Relaxed structures: I4/mcm Mo5Ge3(110) on P63/mmc Re(0001)

1 cell of Mo5Ge3(110) on 5 of Re(0001), with [001] along [1-100]; the film is strained by −1.1% and −3.8% in the plane and +2.0% along its normal. The learned potential PET-MAD placed the film on the substrate, for up to three pairs of terminations. DFT then relaxed up to 6 Å on each side of the interface, with the rest of the substrate held and the rest of the film rigid, and the same atoms of each slab alone.

The interface (12 Ge, 20 Mo and 30 Re atoms), relaxed in r2SCAN+rVV10:
62
Lattice="0 4.7649 0 -6.8775 -2.3824 0 0 0 40.32" pbc="T T F"
Re -4.127 -0.793 7.16
Re -5.502 1.589 7.16
Re -2.751 1.589 7.16
Re 0 1.589 7.16
Re -1.376 3.972 7.16
Re -5.502 -1.588 9.279
Re -4.127 0.795 9.279
Re -1.375 0.795 9.279
Re -2.751 3.177 9.279
Re 0 3.177 9.279
Re -4.127 -0.794 11.54
Re -5.502 1.588 11.54
Re -2.751 1.588 11.54
Re 0 1.588 11.54
Re -1.375 3.971 11.54
Re -5.507 -1.584 13.732
Re -6.871 0.789 13.701
Re -4.125 0.811 13.723
Re -1.376 0.787 13.699
Re -2.742 3.18 13.729
Re -4.141 -0.801 15.941
Re -5.544 1.581 16.038
Re -2.74 1.585 16.029
Re -0.032 1.59 15.995
Re -1.375 3.974 15.995
Re -5.529 -1.553 18.101
Re -4.133 0.836 18.08
Re -2.759 3.204 18.093
Re -1.326 0.713 18.294
Re -0.078 3.112 18.292
Ge -4.116 -0.734 20.204
Mo -5.524 1.61 20.274
Mo -2.678 1.67 20.288
Mo -6.648 -0.769 20.979
Mo -1.578 3.969 20.978
Mo -4.106 0.447 22.617
Ge -6.469 1.646 22.638
Ge -1.74 1.625 22.649
Mo -4.103 2.849 22.609
Mo -6.467 -0.744 23.955
Mo -1.732 4.008 23.957
Ge -4.103 -0.747 25.002
Mo -5.432 1.632 25.056
Mo -2.781 1.645 25.058
Ge -0.667 0.449 26.131
Ge -0.669 2.832 26.14
Mo -5.434 -0.743 27.224
Mo -2.779 -0.742 27.224
Ge -4.103 1.641 27.289
Mo -6.493 1.641 28.274
Mo -1.718 1.639 28.276
Ge -6.448 -0.742 29.651
Mo -4.105 0.46 29.67
Mo -4.105 2.822 29.672
Ge -1.759 4.023 29.652
Mo -6.455 1.639 31.049
Mo -1.75 1.638 31.048
Mo -5.46 -0.744 32.023
Mo -2.741 -0.746 32.025
Ge -4.101 1.639 32.205
Ge -0.667 0.451 33.207
Ge -0.657 2.833 33.202

The strained slab of I4/mcm Mo5Ge3(110) alone (12 Ge and 20 Mo atoms), relaxed in r2SCAN+rVV10:
32
Lattice="0 4.7649 0 -6.8775 -2.3824 0 0 0 26.88" pbc="T T F"
Ge -4.157 -0.732 6.733
Mo -2.911 1.647 7.128
Mo -5.401 1.654 7.129
Mo -6.564 -0.707 8.01
Mo -1.748 4.007 8.01
Mo -4.155 0.447 9.37
Ge -1.82 1.635 9.416
Ge -6.493 1.667 9.417
Mo -4.157 2.855 9.371
Mo -6.542 -0.719 10.736
Mo -1.771 4.021 10.735
Ge -4.157 -0.732 11.777
Mo -5.475 1.646 11.847
Mo -2.838 1.654 11.847
Ge -0.717 0.459 12.925
Ge -0.72 2.842 12.935
Mo -5.484 -0.733 14.019
Mo -2.829 -0.732 14.018
Ge -4.154 1.651 14.083
Mo -1.768 1.649 15.071
Mo -6.544 1.651 15.068
Ge -6.499 -0.732 16.446
Ge -1.81 4.032 16.447
Mo -4.155 0.47 16.464
Mo -4.156 2.832 16.466
Mo -6.506 1.649 17.843
Mo -1.8 1.648 17.843
Mo -5.511 -0.735 18.817
Mo -2.792 -0.736 18.82
Ge -4.151 1.649 18.999
Ge -0.718 0.461 20.001
Ge -0.708 2.842 19.996

The interface (12 Ge, 20 Mo and 30 Re atoms), relaxed in r2SCAN+rVV10:
62
Lattice="0 4.7649 0 -6.8775 -2.3824 0 0 0 40.32" pbc="T T F"
Re -4.127 -0.793 6.979
Re -5.502 1.589 6.979
Re -2.751 1.589 6.979
Re 0 1.589 6.979
Re -1.376 3.972 6.979
Re -5.502 -1.588 9.097
Re -4.127 0.795 9.097
Re -1.375 0.795 9.097
Re -2.751 3.177 9.097
Re 0 3.177 9.097
Re -4.127 -0.794 11.359
Re -5.502 1.588 11.359
Re -2.751 1.588 11.359
Re 0 1.588 11.359
Re -1.375 3.971 11.359
Re -5.491 -1.581 13.518
Re -6.875 0.809 13.539
Re -1.362 0.798 13.537
Re -2.76 3.177 13.489
Re -4.117 0.78 13.557
Re -6.849 -0.798 15.81
Re -5.482 1.641 15.794
Re -2.762 1.645 15.825
Re -1.428 3.948 15.763
Re -4.138 -0.784 15.967
Re -1.473 0.708 17.806
Re -6.811 0.894 17.813
Re -4.147 0.8 17.994
Re -5.572 -1.539 18.21
Re -2.685 3.2 18.219
Ge -0.677 1.955 19.717
Mo -2.821 0.765 20.431
Ge -4.117 3.148 20.372
Mo -5.429 0.781 20.454
Mo -6.481 -1.662 21.601
Mo -1.741 3.219 21.6
Mo -4.111 -0.434 22.883
Ge -6.429 0.756 22.903
Ge -1.8 0.796 22.889
Mo -4.119 1.971 22.891
Mo -6.519 -1.608 24.272
Mo -1.714 3.154 24.259
Ge -4.115 3.156 25.299
Mo -5.441 0.772 25.363
Mo -2.788 0.772 25.361
Ge -0.677 4.348 26.446
Ge -0.68 1.966 26.456
Mo -5.444 -1.609 27.54
Mo -2.789 3.157 27.539
Ge -4.114 0.775 27.604
Mo -6.508 0.772 28.595
Mo -1.723 0.776 28.596
Ge -6.453 -1.639 29.948
Ge -1.778 3.187 29.947
Mo -4.113 -0.402 30.004
Mo -4.119 1.952 30.004
Mo -6.492 0.696 31.362
Mo -1.734 0.853 31.366
Mo -5.496 -1.634 32.298
Mo -2.722 3.177 32.301
Ge -4.111 0.774 32.554
Ge -0.673 4.347 33.395

The strained slab of I4/mcm Mo5Ge3(110) alone (12 Ge and 20 Mo atoms), relaxed in r2SCAN+rVV10:
32
Lattice="0 4.7649 0 -6.8775 -2.3824 0 0 0 28" pbc="T T F"
Ge -0.688 1.997 7.033
Ge -4.128 3.188 7.823
Mo -5.494 0.762 8.147
Mo -2.76 0.849 8.146
Mo -6.557 -1.655 9.075
Mo -1.697 3.266 9.075
Mo -4.127 -0.408 10.416
Mo -4.128 2.019 10.416
Ge -6.457 0.779 10.492
Ge -1.798 0.832 10.491
Mo -6.515 -1.574 11.821
Mo -1.742 3.185 11.819
Ge -4.129 3.188 12.846
Mo -5.454 0.805 12.911
Mo -2.801 0.804 12.909
Ge -0.693 1.999 14.004
Ge -0.69 4.381 13.994
Mo -5.457 -1.576 15.088
Mo -2.802 3.19 15.087
Ge -4.127 0.807 15.152
Mo -6.521 0.805 16.143
Mo -1.736 0.808 16.144
Ge -6.466 -1.606 17.496
Ge -1.791 3.219 17.495
Mo -4.126 -0.37 17.551
Mo -4.133 1.985 17.551
Mo -6.505 0.728 18.91
Mo -1.747 0.885 18.913
Mo -5.509 -1.602 19.846
Mo -2.735 3.209 19.849
Ge -4.124 0.807 20.102
Ge -0.686 4.38 20.942

The interface (12 Ge, 20 Mo and 30 Re atoms), relaxed in r2SCAN+rVV10:
62
Lattice="0 4.7649 0 -6.8775 -2.3824 0 0 0 40.32" pbc="T T F"
Re -4.127 -0.793 7.304
Re -5.502 1.589 7.304
Re -2.751 1.589 7.304
Re 0 1.589 7.304
Re -1.376 3.972 7.304
Re -5.502 -1.588 9.422
Re -4.127 0.795 9.422
Re -1.375 0.795 9.422
Re -2.751 3.177 9.422
Re 0 3.177 9.422
Re -4.127 -0.794 11.684
Re -5.502 1.588 11.684
Re -2.751 1.588 11.684
Re 0 1.588 11.684
Re -1.375 3.971 11.684
Re -6.859 0.797 13.824
Re -4.128 0.791 13.813
Re -5.493 -1.619 13.907
Re -1.366 0.811 13.881
Re -2.741 3.186 13.881
Re -6.864 -0.727 16.124
Re -4.159 -0.716 16.129
Re -2.806 1.577 16.1
Re -1.341 3.955 16.104
Re -5.51 1.598 16.291
Re -1.276 0.804 18.093
Re -2.865 3.178 18.094
Re -5.508 -1.598 18.326
Re -4.114 0.821 18.641
Re -0.03 3.213 18.611
Ge -2.06 -0.444 20.163
Ge -2.087 1.937 20.171
Mo -6.757 -1.649 20.864
Ge -5.51 0.743 20.868
Mo -4.268 3.135 20.863
Mo -3.162 0.727 22.18
Mo -0.974 3.132 22.174
Mo -5.504 -0.452 23.412
Ge -0.939 0.741 23.441
Mo -5.509 1.92 23.41
Ge -3.195 3.113 23.439
Mo -3.108 0.722 24.843
Mo -1.028 3.126 24.845
Ge -5.507 0.734 25.843
Mo -6.833 -1.65 25.908
Mo -4.18 3.115 25.905
Ge -2.072 -0.456 27
Ge -2.069 1.926 26.991
Ge -5.507 -1.646 28.132
Mo -6.831 0.735 28.088
Mo -4.186 0.735 28.088
Mo -1.013 0.736 29.142
Mo -3.124 3.116 29.144
Mo -5.509 -0.467 30.546
Ge -3.153 0.734 30.488
Mo -5.508 1.94 30.544
Ge -0.984 3.119 30.488
Mo -0.971 0.736 31.88
Mo -3.159 3.115 31.881
Mo -6.767 0.735 32.748
Mo -4.241 0.735 32.748
Ge -5.502 -1.648 33.045

The strained slab of I4/mcm Mo5Ge3(110) alone (12 Ge and 20 Mo atoms), relaxed in r2SCAN+rVV10:
32
Lattice="0 4.7649 0 -6.8775 -2.3824 0 0 0 26.88" pbc="T T F"
Ge -2.052 -0.462 6.865
Ge -2.048 1.921 6.908
Ge -5.489 0.729 7.816
Mo -6.8 -1.676 8.059
Mo -4.178 3.134 8.058
Mo -3.113 0.707 9.053
Mo -0.988 3.135 9.053
Mo -5.488 -0.441 10.382
Ge -0.936 0.747 10.424
Mo -5.491 1.9 10.381
Ge -3.165 3.095 10.423
Mo -3.096 0.709 11.769
Mo -1.006 3.133 11.77
Ge -5.49 0.73 12.799
Mo -6.816 -1.654 12.863
Mo -4.162 3.111 12.861
Ge -2.052 1.923 13.947
Ge -2.055 -0.459 13.956
Mo -6.814 0.731 15.044
Mo -4.169 0.731 15.043
Ge -5.49 -1.649 15.088
Mo -0.996 0.732 16.098
Mo -3.107 3.112 16.099
Ge -3.136 0.73 17.444
Ge -0.967 3.115 17.444
Mo -5.492 -0.471 17.501
Mo -5.491 1.936 17.5
Mo -0.954 0.732 18.835
Mo -3.142 3.112 18.836
Mo -6.75 0.732 19.703
Mo -4.224 0.731 19.703
Ge -5.485 -1.652 20.001
